Relaxed structures from a DFT study of the etch step *NbCl4 + *Cl → NbCl5(g) (the Nb is an adatom, and takes Cl from the terrace) on Nb(110) with 4.9 Cl per nm² on its terrace

They can include metastable forms and reference structures, such as a clean host or a free molecule. Learned potentials proposed many of the starting structures, and made any amorphous part.

A slab (Cl10Nb65), relaxed in r2SCAN+rVV10 with the first 32 atoms held:
75
Lattice="11.4108 0 0 -3.8036 10.7582 0 0 0 22.5" pbc="T T F"
Nb 0.951 1.345 6
Nb 3.804 1.345 6
Nb 6.656 1.345 6
Nb 9.509 1.345 6
Nb 0 4.034 6
Nb 2.853 4.034 6
Nb 5.705 4.034 6
Nb 8.558 4.034 6
Nb -0.951 6.724 6
Nb 1.902 6.724 6
Nb 4.755 6.724 6
Nb 7.607 6.724 6
Nb -1.902 9.413 6
Nb 0.951 9.413 6
Nb 3.804 9.413 6
Nb 6.656 9.413 6
Nb 0 0 8.329
Nb 2.853 0 8.329
Nb 5.705 0 8.329
Nb 8.558 0 8.329
Nb -0.951 2.69 8.329
Nb 1.902 2.69 8.329
Nb 4.755 2.69 8.329
Nb 7.607 2.69 8.329
Nb -1.902 5.379 8.329
Nb 0.951 5.379 8.329
Nb 3.804 5.379 8.329
Nb 6.656 5.379 8.329
Nb -2.853 8.069 8.329
Nb 0 8.069 8.329
Nb 2.853 8.069 8.329
Nb 5.705 8.069 8.329
Nb 0.924 1.347 10.644
Nb -0.012 4.039 10.616
Nb 2.842 4.05 10.606
Nb 8.58 4.067 10.627
Nb -0.98 6.702 10.635
Nb 7.614 6.698 10.65
Nb 1.883 6.768 10.606
Nb -1.901 9.419 10.644
Nb 0.93 9.403 10.636
Nb 3.835 1.329 10.658
Nb 9.503 1.349 10.653
Nb 6.68 1.364 10.654
Nb 5.712 4.011 10.657
Nb 4.761 6.709 10.673
Nb 3.808 9.423 10.661
Nb 6.666 9.402 10.662
Nb 1.86 2.647 12.798
Nb 7.682 2.779 12.853
Nb 3.739 5.412 12.923
Nb -0.088 8.054 12.868
Nb 5.753 8.061 12.892
Nb 1.949 10.735 12.879
Nb 0.9 5.433 12.981
Nb -2.835 8.048 13.045
Nb 2.868 8.131 13.045
Nb 7.593 10.752 12.994
Nb 8.591 0.006 13.104
Nb 4.773 2.638 13.102
Nb -0.944 2.719 13.088
Nb 6.634 5.315 13.053
Nb 9.492 5.378 13.051
Nb -0.944 10.686 13.074
Cl 6.689 1.454 14.766
Cl 0.833 9.455 14.801
Cl 10.089 1.056 14.948
Nb 2.411 4.067 14.885
Cl 7.967 6.413 14.919
Cl 4.477 8.936 14.912
Cl -2.514 9.707 14.924
Cl 3.164 1.692 15.024
Cl -0.301 4.351 15.046
Cl 4.992 4.458 15.035
Cl 2.188 6.524 14.996

A slab (Cl10Nb65), relaxed in r2SCAN+rVV10 with the first 32 atoms held:
75
Lattice="11.4108 0 0 -3.8036 10.7582 0 0 0 22.5" pbc="T T F"
Nb 0.951 1.345 6
Nb 3.804 1.345 6
Nb 6.656 1.345 6
Nb 9.509 1.345 6
Nb 0 4.034 6
Nb 2.853 4.034 6
Nb 5.705 4.034 6
Nb 8.558 4.034 6
Nb -0.951 6.724 6
Nb 1.902 6.724 6
Nb 4.755 6.724 6
Nb 7.607 6.724 6
Nb -1.902 9.413 6
Nb 0.951 9.413 6
Nb 3.804 9.413 6
Nb 6.656 9.413 6
Nb 0 0 8.329
Nb 2.853 0 8.329
Nb 5.705 0 8.329
Nb 8.558 0 8.329
Nb -0.951 2.69 8.329
Nb 1.902 2.69 8.329
Nb 4.755 2.69 8.329
Nb 7.607 2.69 8.329
Nb -1.902 5.379 8.329
Nb 0.951 5.379 8.329
Nb 3.804 5.379 8.329
Nb 6.656 5.379 8.329
Nb -2.853 8.069 8.329
Nb 0 8.069 8.329
Nb 2.853 8.069 8.329
Nb 5.705 8.069 8.329
Nb 3.839 1.348 10.643
Nb -0.041 4.035 10.597
Nb 2.858 4.063 10.592
Nb 8.561 4.055 10.65
Nb 4.748 6.749 10.649
Nb -0.949 6.767 10.617
Nb 1.893 6.75 10.603
Nb -1.886 9.413 10.646
Nb 0.931 9.392 10.624
Nb 0.955 1.33 10.652
Nb 6.655 1.326 10.664
Nb 9.509 1.359 10.698
Nb 5.731 4.015 10.674
Nb 7.603 6.708 10.662
Nb 3.808 9.436 10.657
Nb 6.672 9.41 10.671
Nb 1.842 2.728 12.81
Nb 3.802 5.473 12.795
Nb 7.64 2.693 12.902
Nb 0.931 5.432 12.897
Nb -1.867 5.472 12.857
Nb -3.779 10.721 12.908
Nb 1.866 10.669 12.857
Nb 2.906 0.005 13.021
Nb -0.002 8.116 13.043
Nb 5.715 8.095 13.001
Nb 8.598 0.006 13.119
Nb -0.93 2.744 13.069
Nb 4.771 2.681 13.103
Nb 6.661 5.371 13.102
Nb -2.839 8.048 13.051
Nb 2.846 8.113 13.077
Cl 6.528 1.329 14.773
Cl 8.67 4.089 14.794
Cl 10.245 0.953 14.909
Nb 2.276 4.223 14.933
Cl 1.475 6.916 14.944
Cl 7.127 7.145 14.925
Cl -1.514 9.174 14.912
Cl 3.084 1.782 14.956
Cl 4.879 4.541 14.993
Cl 4.285 8.992 14.956
Cl 0.606 3.987 16.574

A slab (Cl10Nb65), relaxed in r2SCAN+rVV10 with the first 32 atoms held:
75
Lattice="11.4108 0 0 -3.8036 10.7582 0 0 0 22.5" pbc="T T F"
Nb 0.951 1.345 6
Nb 3.804 1.345 6
Nb 6.656 1.345 6
Nb 9.509 1.345 6
Nb 0 4.034 6
Nb 2.853 4.034 6
Nb 5.705 4.034 6
Nb 8.558 4.034 6
Nb -0.951 6.724 6
Nb 1.902 6.724 6
Nb 4.755 6.724 6
Nb 7.607 6.724 6
Nb -1.902 9.413 6
Nb 0.951 9.413 6
Nb 3.804 9.413 6
Nb 6.656 9.413 6
Nb 0 0 8.329
Nb 2.853 0 8.329
Nb 5.705 0 8.329
Nb 8.558 0 8.329
Nb -0.951 2.69 8.329
Nb 1.902 2.69 8.329
Nb 4.755 2.69 8.329
Nb 7.607 2.69 8.329
Nb -1.902 5.379 8.329
Nb 0.951 5.379 8.329
Nb 3.804 5.379 8.329
Nb 6.656 5.379 8.329
Nb -2.853 8.069 8.329
Nb 0 8.069 8.329
Nb 2.853 8.069 8.329
Nb 5.705 8.069 8.329
Nb -0.047 4.037 10.607
Nb 2.834 4.037 10.607
Nb 8.562 4.057 10.635
Nb 1.894 6.733 10.617
Nb 4.744 6.748 10.643
Nb 7.602 6.721 10.643
Nb -0.94 6.759 10.637
Nb -1.876 9.416 10.649
Nb 0.928 9.382 10.627
Nb 0.968 1.343 10.675
Nb 3.827 1.347 10.656
Nb 6.645 1.315 10.653
Nb 9.501 1.337 10.661
Nb 5.731 4.009 10.656
Nb 3.797 9.416 10.654
Nb 6.669 9.407 10.663
Nb 3.829 5.43 12.796
Nb 1.85 2.742 12.926
Nb 7.64 2.652 12.878
Nb -1.918 5.466 12.868
Nb -3.78 10.716 12.89
Nb 1.841 10.656 12.852
Nb 10.404 2.654 13.044
Nb 0.884 5.412 12.983
Nb -2.829 8.06 13.045
Nb 5.705 8.081 12.994
Nb 2.905 0.042 13.053
Nb 4.809 2.687 13.099
Nb 6.726 5.395 13.073
Nb 2.826 8.049 13.09
Nb -0.006 8.087 13.052
Nb 4.757 10.723 13.105
Cl 6.565 1.275 14.766
Cl 8.479 4.128 14.8
Cl 10.182 0.867 14.911
Nb 2.676 4.449 14.886
Cl 7.127 7.201 14.923
Cl 4.27 8.96 14.949
Cl -1.492 9.178 14.919
Cl 3.17 1.879 15.035
Cl 0.286 3.828 14.998
Cl 5.167 4.521 15.023
Cl 1.493 6.907 15.051

A slab (Cl5Nb64), relaxed in r2SCAN+rVV10 with the first 32 atoms held:
69
Lattice="11.4108 0 0 -3.8036 10.7582 0 0 0 22.5" pbc="T T F"
Nb 0.951 1.345 6
Nb 3.804 1.345 6
Nb 6.656 1.345 6
Nb 9.509 1.345 6
Nb 0 4.034 6
Nb 2.853 4.034 6
Nb 5.705 4.034 6
Nb 8.558 4.034 6
Nb -0.951 6.724 6
Nb 1.902 6.724 6
Nb 4.755 6.724 6
Nb 7.607 6.724 6
Nb -1.902 9.413 6
Nb 0.951 9.413 6
Nb 3.804 9.413 6
Nb 6.656 9.413 6
Nb 0 0 8.329
Nb 2.853 0 8.329
Nb 5.705 0 8.329
Nb 8.558 0 8.329
Nb -0.951 2.69 8.329
Nb 1.902 2.69 8.329
Nb 4.755 2.69 8.329
Nb 7.607 2.69 8.329
Nb -1.902 5.379 8.329
Nb 0.951 5.379 8.329
Nb 3.804 5.379 8.329
Nb 6.656 5.379 8.329
Nb -2.853 8.069 8.329
Nb 0 8.069 8.329
Nb 2.853 8.069 8.329
Nb 5.705 8.069 8.329
Nb 6.641 1.324 10.625
Nb 3.811 1.36 10.608
Nb 2.853 4.038 10.609
Nb -0.943 6.741 10.62
Nb 1.89 6.704 10.602
Nb 0.965 1.325 10.66
Nb 9.52 1.369 10.696
Nb 0.002 4.028 10.65
Nb 5.7 4.043 10.65
Nb 8.554 4.04 10.692
Nb 4.747 6.743 10.665
Nb 7.597 6.707 10.702
Nb -1.884 9.401 10.67
Nb 0.954 9.411 10.662
Nb 3.794 9.422 10.673
Nb 6.661 9.412 10.728
Nb 1.945 2.666 12.849
Nb 3.78 5.406 12.843
Nb 0.095 0.001 12.924
Nb 2.918 0.032 12.94
Nb 5.658 0.039 12.89
Nb 4.72 2.716 12.862
Nb 7.484 2.664 12.896
Nb 0.982 5.344 12.873
Nb -1.776 5.416 12.884
Nb 0.047 8.007 12.932
Nb 2.779 8.024 12.923
Nb 8.536 0.091 13.002
Nb -0.912 2.701 13.016
Nb 6.608 5.389 13.031
Nb 8.56 8.01 13.037
Nb 5.616 8.051 12.994
Cl 8.591 4.019 14.724
Cl -1.437 9.19 14.82
Cl 3.88 9.259 14.804
Cl 10.137 0.904 14.864
Cl 7.042 7.149 14.91

A slab (Cl10Nb65), relaxed in r2SCAN+rVV10 with the first 32 atoms held:
75
Lattice="11.4108 0 0 -3.8036 10.7582 0 0 0 22.5" pbc="T T F"
Nb 0.951 1.345 6
Nb 3.804 1.345 6
Nb 6.656 1.345 6
Nb 9.509 1.345 6
Nb 0 4.034 6
Nb 2.853 4.034 6
Nb 5.705 4.034 6
Nb 8.558 4.034 6
Nb -0.951 6.724 6
Nb 1.902 6.724 6
Nb 4.755 6.724 6
Nb 7.607 6.724 6
Nb -1.902 9.413 6
Nb 0.951 9.413 6
Nb 3.804 9.413 6
Nb 6.656 9.413 6
Nb 0 0 8.329
Nb 2.853 0 8.329
Nb 5.705 0 8.329
Nb 8.558 0 8.329
Nb -0.951 2.69 8.329
Nb 1.902 2.69 8.329
Nb 4.755 2.69 8.329
Nb 7.607 2.69 8.329
Nb -1.902 5.379 8.329
Nb 0.951 5.379 8.329
Nb 3.804 5.379 8.329
Nb 6.656 5.379 8.329
Nb -2.853 8.069 8.329
Nb 0 8.069 8.329
Nb 2.853 8.069 8.329
Nb 5.705 8.069 8.329
Nb 3.808 1.331 10.62
Nb 0.969 1.37 10.638
Nb -0.014 4.033 10.62
Nb 5.72 4.035 10.62
Nb 1.897 6.737 10.62
Nb 4.736 6.698 10.638
Nb 9.492 1.338 10.658
Nb 6.636 1.358 10.657
Nb 2.852 4.034 10.652
Nb 8.558 4.034 10.66
Nb -0.931 6.709 10.657
Nb 7.624 6.73 10.658
Nb -1.903 9.395 10.658
Nb 0.951 9.413 10.66
Nb 3.805 9.431 10.658
Nb 6.656 9.413 10.674
Nb 0.029 0.041 12.84
Nb 5.676 8.027 12.84
Nb 5.686 0.039 12.946
Nb 1.851 2.619 12.947
Nb 7.564 2.694 12.946
Nb -1.86 5.374 12.946
Nb 3.853 5.45 12.948
Nb 0.018 8.03 12.946
Nb 4.751 2.692 12.985
Nb 10.406 2.662 13.014
Nb 0.954 5.376 12.984
Nb 6.709 5.406 13.014
Nb 2.861 8.127 13.014
Nb -0.959 10.699 13.014
Nb 8.525 0.023 13.105
Nb -2.821 8.045 13.105
Cl 6.655 9.413 14.737
Cl 3.453 1.544 14.934
Cl 8.91 1.845 14.929
Cl 0.305 3.77 14.934
Cl 5.4 4.298 14.935
Cl 8.206 6.223 14.929
Cl 2.252 6.524 14.934
Cl -1.23 9.016 14.929
Cl 3.132 9.81 14.928
Nb 2.852 4.034 14.994
Cl 2.85 4.034 17.39

A slab (Cl10Nb65), relaxed in r2SCAN+rVV10 with the first 32 atoms held:
75
Lattice="11.4108 0 0 -3.8036 10.7582 0 0 0 22.5" pbc="T T F"
Nb 0.951 1.345 6
Nb 3.804 1.345 6
Nb 6.656 1.345 6
Nb 9.509 1.345 6
Nb 0 4.034 6
Nb 2.853 4.034 6
Nb 5.705 4.034 6
Nb 8.558 4.034 6
Nb -0.951 6.724 6
Nb 1.902 6.724 6
Nb 4.755 6.724 6
Nb 7.607 6.724 6
Nb -1.902 9.413 6
Nb 0.951 9.413 6
Nb 3.804 9.413 6
Nb 6.656 9.413 6
Nb 0 0 8.329
Nb 2.853 0 8.329
Nb 5.705 0 8.329
Nb 8.558 0 8.329
Nb -0.951 2.69 8.329
Nb 1.902 2.69 8.329
Nb 4.755 2.69 8.329
Nb 7.607 2.69 8.329
Nb -1.902 5.379 8.329
Nb 0.951 5.379 8.329
Nb 3.804 5.379 8.329
Nb 6.656 5.379 8.329
Nb -2.853 8.069 8.329
Nb 0 8.069 8.329
Nb 2.853 8.069 8.329
Nb 5.705 8.069 8.329
Nb 9.512 1.334 10.648
Nb 3.8 1.356 10.648
Nb -0.029 4.047 10.631
Nb 5.717 4.002 10.646
Nb 8.564 4.059 10.627
Nb 1.896 6.732 10.622
Nb 7.612 6.715 10.622
Nb -1.873 9.4 10.63
Nb 0.944 9.388 10.627
Nb 3.792 9.445 10.646
Nb 0.951 1.345 10.655
Nb 6.656 1.345 10.662
Nb 2.837 4.062 10.677
Nb -0.951 6.724 10.658
Nb 4.754 6.724 10.655
Nb 6.672 9.385 10.677
Nb 1.837 2.723 12.895
Nb 7.698 2.732 12.869
Nb 3.754 5.322 12.939
Nb 5.755 8.125 12.94
Nb -3.74 10.724 12.895
Nb 1.811 10.714 12.869
Nb 10.432 2.695 13.047
Nb 6.658 5.341 13.014
Nb 0.9 5.397 12.994
Nb 9.486 5.388 12.973
Nb -2.801 8.049 12.994
Nb 0.023 8.059 12.974
Nb 2.85 8.105 13.014
Nb -0.923 10.752 13.046
Nb 8.584 0.06 13.059
Nb 4.728 2.629 13.058
Cl 6.655 1.345 14.736
Cl 10.245 0.943 14.892
Cl 3.067 1.745 14.891
Cl -0.507 4.388 14.897
Cl 2.201 6.463 14.944
Cl 7.309 6.983 14.943
Cl -1.395 9.058 14.897
Cl 5.291 4.291 14.977
Nb 4.755 6.724 15.001
Cl 4.217 9.156 14.977
Cl 4.755 6.73 17.403

A slab (Cl10Nb65), relaxed in r2SCAN+rVV10 with the first 32 atoms held:
75
Lattice="11.4108 0 0 -3.8036 10.7582 0 0 0 22.5" pbc="T T F"
Nb 0.951 1.345 6
Nb 3.804 1.345 6
Nb 6.656 1.345 6
Nb 9.509 1.345 6
Nb 0 4.034 6
Nb 2.853 4.034 6
Nb 5.705 4.034 6
Nb 8.558 4.034 6
Nb -0.951 6.724 6
Nb 1.902 6.724 6
Nb 4.755 6.724 6
Nb 7.607 6.724 6
Nb -1.902 9.413 6
Nb 0.951 9.413 6
Nb 3.804 9.413 6
Nb 6.656 9.413 6
Nb 0 0 8.329
Nb 2.853 0 8.329
Nb 5.705 0 8.329
Nb 8.558 0 8.329
Nb -0.951 2.69 8.329
Nb 1.902 2.69 8.329
Nb 4.755 2.69 8.329
Nb 7.607 2.69 8.329
Nb -1.902 5.379 8.329
Nb 0.951 5.379 8.329
Nb 3.804 5.379 8.329
Nb 6.656 5.379 8.329
Nb -2.853 8.069 8.329
Nb 0 8.069 8.329
Nb 2.853 8.069 8.329
Nb 5.705 8.069 8.329
Nb 0.952 1.333 10.647
Nb 3.807 1.345 10.6
Nb 9.507 1.337 10.625
Nb 2.885 4.017 10.646
Nb 8.54 4.038 10.584
Nb 4.778 6.702 10.649
Nb 7.604 6.732 10.58
Nb 0.92 9.424 10.649
Nb 6.659 1.355 10.657
Nb 5.707 4.031 10.676
Nb 0.002 4.052 10.661
Nb -0.972 6.739 10.655
Nb 1.91 6.729 10.658
Nb -1.899 9.413 10.694
Nb 3.792 9.398 10.691
Nb 6.679 9.409 10.655
Nb 2.89 0.109 12.926
Nb 4.735 2.599 12.922
Nb 10.343 2.677 12.877
Nb 0.938 5.329 12.893
Nb 9.447 5.348 12.89
Nb 6.786 5.418 12.919
Nb 8.495 7.99 12.914
Nb 2.886 8.1 12.924
Nb 5.681 0.055 13.002
Nb 8.614 0.075 12.975
Nb 1.931 2.611 12.994
Nb 7.634 2.725 12.998
Nb 5.79 8.053 13.013
Nb 3.857 5.336 13.064
Nb 0.035 8.085 13.121
Nb -3.79 10.741 13.067
Cl 0.295 1.835 14.843
Cl 5.804 4.004 14.775
Cl -1.936 9.443 14.77
Cl 7.2 1.044 14.86
Cl -0.676 6.148 14.908
Cl 6.098 9.752 14.89
Cl 2.398 4.282 14.956
Nb 1.803 6.735 14.999
Cl 4.329 7.056 14.967
Cl 1.483 9.226 14.985
Cl 1.682 6.761 17.391
